Relaxed structures: amorphous La80Al20 oxide

A learned potential made each cell by melting and quenching, and DFT then relaxed it at 0 K.

A cell of the glass, with its volume free (Al8La32O60), relaxed in r2SCAN+rVV10:
100
Lattice="11.6442 0 0 0 11.6442 0 0 0 11.6442" pbc="T T T"
O 7.442 1.917 0.01
O 0.908 3.675 0.021
O 1.838 6.444 0.052
O 6.657 9.024 0.229
O 5.745 4.411 0.427
O 9.258 8.888 0.596
La 8.14 4.346 0.768
La 7.682 11.362 1.033
O 3.603 2.58 1.067
La 3.228 0.462 1.208
La 10.94 2.301 1.222
O 0.315 9.477 1.22
O 10.408 5.607 1.397
La 2.379 8.321 1.649
La 1.87 4.813 1.797
O 5.608 0.62 1.939
O 3.869 6.341 1.956
O 1.103 0.943 2.144
La 10.437 7.764 2.234
O 9.537 0.488 2.27
La 6.588 7.842 2.299
La 5.378 3.068 2.51
O 9.039 3.382 2.734
O 4.523 9.081 2.703
O 7.408 9.88 3.002
O 0.366 3.546 3.139
O 0.862 6.745 3.055
La 11.429 10.935 3.123
O 5.926 5.394 3.438
Al 4.203 5.701 3.581
O 8.552 6.949 3.567
O 3.444 4.109 3.677
O 3.388 0.414 3.792
La 10.444 4.993 3.855
O 1.755 9.667 3.943
La 5.7 11.429 4.101
Al 4.467 8.48 4.323
La 8.859 1.753 4.429
O 6.48 2.188 4.441
O 10.561 9.049 4.37
La 1.719 2.166 4.469
O 3.608 6.979 4.645
O 6.102 8.029 4.83
O 11.098 0.92 4.917
Al 2.751 10.78 4.862
La 8.387 9.051 5.132
La 7.337 5.632 5.244
La 1.263 7.608 5.287
O 4.062 9.749 5.439
O 7.692 11.252 5.465
O 9.123 3.834 5.631
O 11.236 6.065 5.983
O 1.991 0.096 6.124
O 1.528 3.544 6.3
O 5.303 0.499 6.615
O 7.984 7.187 6.841
La 6.204 2.789 6.922
O 5.673 5.278 6.932
La 11.391 11.158 6.879
Al 6.883 11.505 7.015
O 0.569 8.885 7.092
La 5.036 7.961 7.22
La 11.06 3.914 7.302
O 2.882 7.011 7.538
O 9.484 9.905 7.53
La 3.104 4.668 7.597
O 7.758 1.197 7.702
La 10.271 7.558 7.714
O 6.714 10.068 8.028
La 3.363 0.452 8.104
O 4.313 2.635 8.119
O 11.007 1.584 8.288
O 3.802 9.737 8.393
O 9.816 5.469 8.696
Al 8.285 9.902 8.804
La 7.421 5.851 8.944
O 1.004 4.524 9.014
O 7.042 3.564 9.146
La 1.927 8.532 9.086
O 0.885 10.982 9.127
O 5.466 7.275 9.415
O 8.43 8.303 9.518
Al 0.412 0.998 9.595
La 8.819 1.831 9.721
O 1.917 1.864 9.728
O 11.383 7.941 9.835
O 3.459 4.336 10.12
Al 1.874 3.54 10.221
La 5.187 9.828 10.249
O 8.524 10.981 10.188
O 4.433 0.356 10.506
La 5.233 2.633 10.558
La 11.207 5.609 10.744
La 10.823 10.015 10.889
O 11 0.795 10.983
O 9.763 3.597 11.028
La 4.298 6.198 11.212
Al 8.048 8.158 11.208
O 3.387 8.802 11.231
O 7.778 6.465 11.454

A cell of the glass, with its volume free (Al8La32O60), relaxed in r2SCAN+rVV10:
100
Lattice="11.6187 0 0 0 11.6187 0 0 0 11.6187" pbc="T T T"
La 11.391 0.837 0.033
O 11.187 9.932 0.279
La 7.566 1.18 0.372
La 8.1 5.939 0.514
La 0.071 5.34 0.55
O 2.921 0.021 0.86
O 1.722 7.114 0.875
La 1.825 9.636 0.889
O 5.684 1.959 1.551
O 6.108 5.19 1.601
La 9.166 9.675 1.615
La 2.424 2.442 1.868
O 9.316 0.991 1.997
O 9.946 5.495 2.043
O 4.863 8.76 2.014
La 4.157 6.465 2.312
La 4.801 11.363 2.336
O 0.431 1.236 2.38
O 7.939 7.784 2.358
O 0.779 4.207 2.467
O 7.191 10.717 2.539
O 3.546 4.315 2.849
La 10.489 3.088 3.067
O 1.837 9.538 3.108
La 5.656 3.431 3.344
O 10.379 9.497 3.529
O 3.639 1.42 3.558
La 0.414 7.539 3.571
La 8.464 6.055 3.883
La 6.482 8.909 3.918
O 8.176 3.809 3.967
La 8.285 0.51 4.218
O 5.945 6.229 4.234
O 2.498 6.761 4.211
La 0.497 11.187 4.178
O 6.425 1.606 4.791
O 4.871 10.393 4.795
La 2.195 4.485 4.955
O 0.006 3.147 5.142
O 10.449 6.527 5.059
O 0.637 8.736 5.439
O 4.284 3.562 5.54
La 2.96 8.914 5.499
O 7.892 10.27 5.505
La 4.227 0.975 5.725
O 2.186 11.286 5.724
Al 6.093 6.649 5.915
O 9.209 1.918 5.971
O 7.688 7.498 5.962
La 9.955 8.997 6.079
La 7.338 3.379 6.275
O 10.842 11.229 6.309
O 4.991 7.895 6.398
Al 10.556 2.958 6.52
Al 10.674 5.9 6.688
O 9.634 4.492 6.996
O 0.67 5.4 6.983
O 3.179 5.252 7.197
O 6.36 5.48 7.192
La 6.395 9.716 7.309
Al 4.066 3.588 7.376
O 2.713 2.33 7.522
O 5.432 2.379 7.453
La 1.15 0.311 7.717
O 10.291 7.201 7.801
O 2.494 7.863 7.819
Al 1.86 6.231 7.899
La 9.214 0.366 8.005
O 11.11 2.262 8.049
O 6.808 0.099 8.215
O 8.969 9.577 8.288
O 7.952 2.549 8.42
O 3.373 10.622 8.409
La 8.066 6.735 8.548
Al 6.437 1.725 8.689
La 4.713 6.402 8.756
Al 2.361 9.261 8.893
O 0.683 9.8 8.968
O 4.282 4.116 9.117
O 6.226 8.228 9.069
La 1.858 3.309 9.521
O 1.819 6.016 9.724
La 9.57 3.513 9.792
La 10.451 8.649 9.84
O 1.493 0.986 9.999
O 6.812 5.683 10.116
O 5.845 1.801 10.289
La 3.889 0.467 10.398
O 9.494 0.937 10.371
O 9.933 5.872 10.518
O 2.913 8.662 10.476
Al 2.639 6.983 10.986
O 11.579 3.245 11.175
O 8.446 8.416 11.238
O 3.201 2.846 11.329
La 5.371 3.936 11.252
O 4.245 6.416 11.316
La 6.008 8.709 11.438
O 8.097 3.443 11.571
O 5.645 10.86 11.561
